Relaxed structures: Cs2Na3LiF6

In Cs2Na3LiF6, every Na atom was replaced by K, Rb or Ag. Each began in the structure of Cs2Na3LiF6, and the atoms and the lattice relaxed within its symmetry.

Cs2Na3LiF6 (C2), relaxed in LDA (SIESTA):
{"group": "C2", "cell": {"a": 5.748, "b": 10.965, "c": 5.75, "beta": 97.98}, "sites": [["Cs", "2a", 0, 0.9945, 0], ["Cs", "2b", 0, 0.4976, 0.5], ["F", "2a", 0, 0.5012, 0], ["F", "2b", 0, 0.983, 0.5], ["F", "4c", 0.2331, 0.7246, 0.7318], ["F", "4c", 0.2437, 0.7894, 0.2589], ["Li", "2b", 0, 0.8077, 0.5], ["Na", "2a", 0, 0.3074, 0], ["Na", "2a", 0, 0.6944, 0], ["Na", "2b", 0, 0.1863, 0.5]]}

Cs2K3LiF6 (C2), unstable to distortion according to a learned potential, relaxed in PBEsol (our DFT code):
{"group": "C2", "cell": {"a": 6.29, "b": 12.657, "c": 6.287, "beta": 103.65}, "sites": [["Cs", "2a", 0, 0.9786, 0], ["Cs", "2b", 0, 0.4927, 0.5], ["F", "2a", 0, 0.5016, 0], ["F", "2b", 0, 0.9672, 0.5], ["F", "4c", 0.2056, 0.7198, 0.7028], ["F", "4c", 0.2471, 0.8141, 0.2626], ["K", "2a", 0, 0.3104, 0], ["K", "2a", 0, 0.6928, 0], ["K", "2b", 0, 0.179, 0.5], ["Li", "2b", 0, 0.8097, 0.5]]}

Cs2K3LiF6 (C2), unstable to distortion according to a learned potential, relaxed in LDA (SIESTA):
{"group": "C2", "cell": {"a": 6.029, "b": 12.344, "c": 6.028, "beta": 104.04}, "sites": [["Cs", "2a", 0, 0.9857, 0], ["Cs", "2b", 0, 0.4972, 0.5], ["F", "2a", 0, 0.501, 0], ["F", "2b", 0, 0.9693, 0.5], ["F", "4c", 0.2082, 0.7126, 0.7052], ["F", "4c", 0.2393, 0.8163, 0.2726], ["K", "2a", 0, 0.31, 0], ["K", "2a", 0, 0.6926, 0], ["K", "2b", 0, 0.1766, 0.5], ["Li", "2b", 0, 0.8096, 0.5]]}

Cs2Rb3LiF6 (C2), unstable to distortion according to a learned potential, relaxed in PBEsol (our DFT code):
{"group": "C2", "cell": {"a": 6.492, "b": 13.221, "c": 6.481, "beta": 104.76}, "sites": [["Cs", "2a", 0, 0.9714, 0], ["Cs", "2b", 0, 0.4866, 0.5], ["F", "2a", 0, 0.5006, 0], ["F", "2b", 0, 0.9618, 0.5], ["F", "4c", 0.1962, 0.7236, 0.692], ["F", "4c", 0.2475, 0.8216, 0.2662], ["Li", "2b", 0, 0.8117, 0.5], ["Rb", "2a", 0, 0.3099, 0], ["Rb", "2a", 0, 0.692, 0], ["Rb", "2b", 0, 0.1755, 0.5]]}

Cs2Rb3LiF6 (C2), unstable to distortion according to a learned potential, relaxed in LDA (SIESTA):
{"group": "C2", "cell": {"a": 6.192, "b": 12.883, "c": 6.167, "beta": 105.58}, "sites": [["Cs", "2a", 0, 0.9796, 0], ["Cs", "2b", 0, 0.4956, 0.5], ["F", "2a", 0, 0.5002, 0], ["F", "2b", 0, 0.9638, 0.5], ["F", "4c", 0.1963, 0.7133, 0.6919], ["F", "4c", 0.2387, 0.8242, 0.2785], ["Li", "2b", 0, 0.8112, 0.5], ["Rb", "2a", 0, 0.3096, 0], ["Rb", "2a", 0, 0.6922, 0], ["Rb", "2b", 0, 0.1727, 0.5]]}

Cs2LiAg3F6 (C2), relaxed in PBEsol (our DFT code):
{"group": "C2", "cell": {"a": 6.0, "b": 11.542, "c": 6.064, "beta": 99.26}, "sites": [["Ag", "2a", 0, 0.2895, 0], ["Ag", "2a", 0, 0.6878, 0], ["Ag", "2b", 0, 0.178, 0.5], ["Cs", "2a", 0, 0.9904, 0], ["Cs", "2b", 0, 0.4974, 0.5], ["F", "2a", 0, 0.4934, 0], ["F", "2b", 0, 0.9813, 0.5], ["F", "4c", 0.2155, 0.731, 0.7117], ["F", "4c", 0.2351, 0.8025, 0.2703], ["Li", "2b", 0, 0.8152, 0.5]]}

Cs2LiAg3F6 (C2), relaxed in LDA (SIESTA):
{"group": "C2", "cell": {"a": 5.804, "b": 11.382, "c": 5.845, "beta": 100.81}, "sites": [["Ag", "2a", 0, 0.2897, 0], ["Ag", "2a", 0, 0.6862, 0], ["Ag", "2b", 0, 0.1783, 0.5], ["Cs", "2a", 0, 0.9953, 0], ["Cs", "2b", 0, 0.4997, 0.5], ["F", "2a", 0, 0.4907, 0], ["F", "2b", 0, 0.9814, 0.5], ["F", "4c", 0.211, 0.7224, 0.7085], ["F", "4c", 0.2298, 0.809, 0.2745], ["Li", "2b", 0, 0.816, 0.5]]}

Cs2LiAg3F6 (C2), held on the lattice of Cs2Na3LiF6, relaxed in r2SCAN (our DFT code):
{"group": "C2", "cell": {"a": 5.947, "b": 11.082, "c": 5.95, "beta": 95.23}, "sites": [["Ag", "2a", 0, 0.2766, 0], ["Ag", "2a", 0, 0.6839, 0], ["Ag", "2b", 0, 0.1814, 0.5], ["Cs", "2a", 0, 0.9843, 0], ["Cs", "2b", 0, 0.4987, 0.5], ["F", "2a", 0, 0.4857, 0], ["F", "2b", 0, 0.9814, 0.5], ["F", "4c", 0.2119, 0.7472, 0.7131], ["F", "4c", 0.2323, 0.7985, 0.2729], ["Li", "2b", 0, 0.8165, 0.5]]}

Cs2LiAg3F6 (C2), held on the lattice of Cs2Na3LiF6, relaxed in PBEsol (our DFT code):
{"group": "C2", "cell": {"a": 5.924, "b": 11.265, "c": 5.926, "beta": 97.95}, "sites": [["Ag", "2a", 0, 0.2824, 0], ["Ag", "2a", 0, 0.6852, 0], ["Ag", "2b", 0, 0.1797, 0.5], ["Cs", "2a", 0, 0.9906, 0], ["Cs", "2b", 0, 0.4992, 0.5], ["F", "2a", 0, 0.4886, 0], ["F", "2b", 0, 0.9819, 0.5], ["F", "4c", 0.2108, 0.7333, 0.71], ["F", "4c", 0.2331, 0.8045, 0.2716], ["Li", "2b", 0, 0.8167, 0.5]]}

Cs2LiAg3F6 (C2), held on the lattice of Cs2Na3LiF6, relaxed in LDA (SIESTA):
{"group": "C2", "cell": {"a": 5.747, "b": 10.966, "c": 5.749, "beta": 97.96}, "sites": [["Ag", "2a", 0, 0.2783, 0], ["Ag", "2a", 0, 0.6834, 0], ["Ag", "2b", 0, 0.1816, 0.5], ["Cs", "2a", 0, 0.9918, 0], ["Cs", "2b", 0, 0.501, 0.5], ["F", "2a", 0, 0.4845, 0], ["F", "2b", 0, 0.9824, 0.5], ["F", "4c", 0.2055, 0.7304, 0.7061], ["F", "4c", 0.2297, 0.8091, 0.2734], ["Li", "2b", 0, 0.8179, 0.5]]}
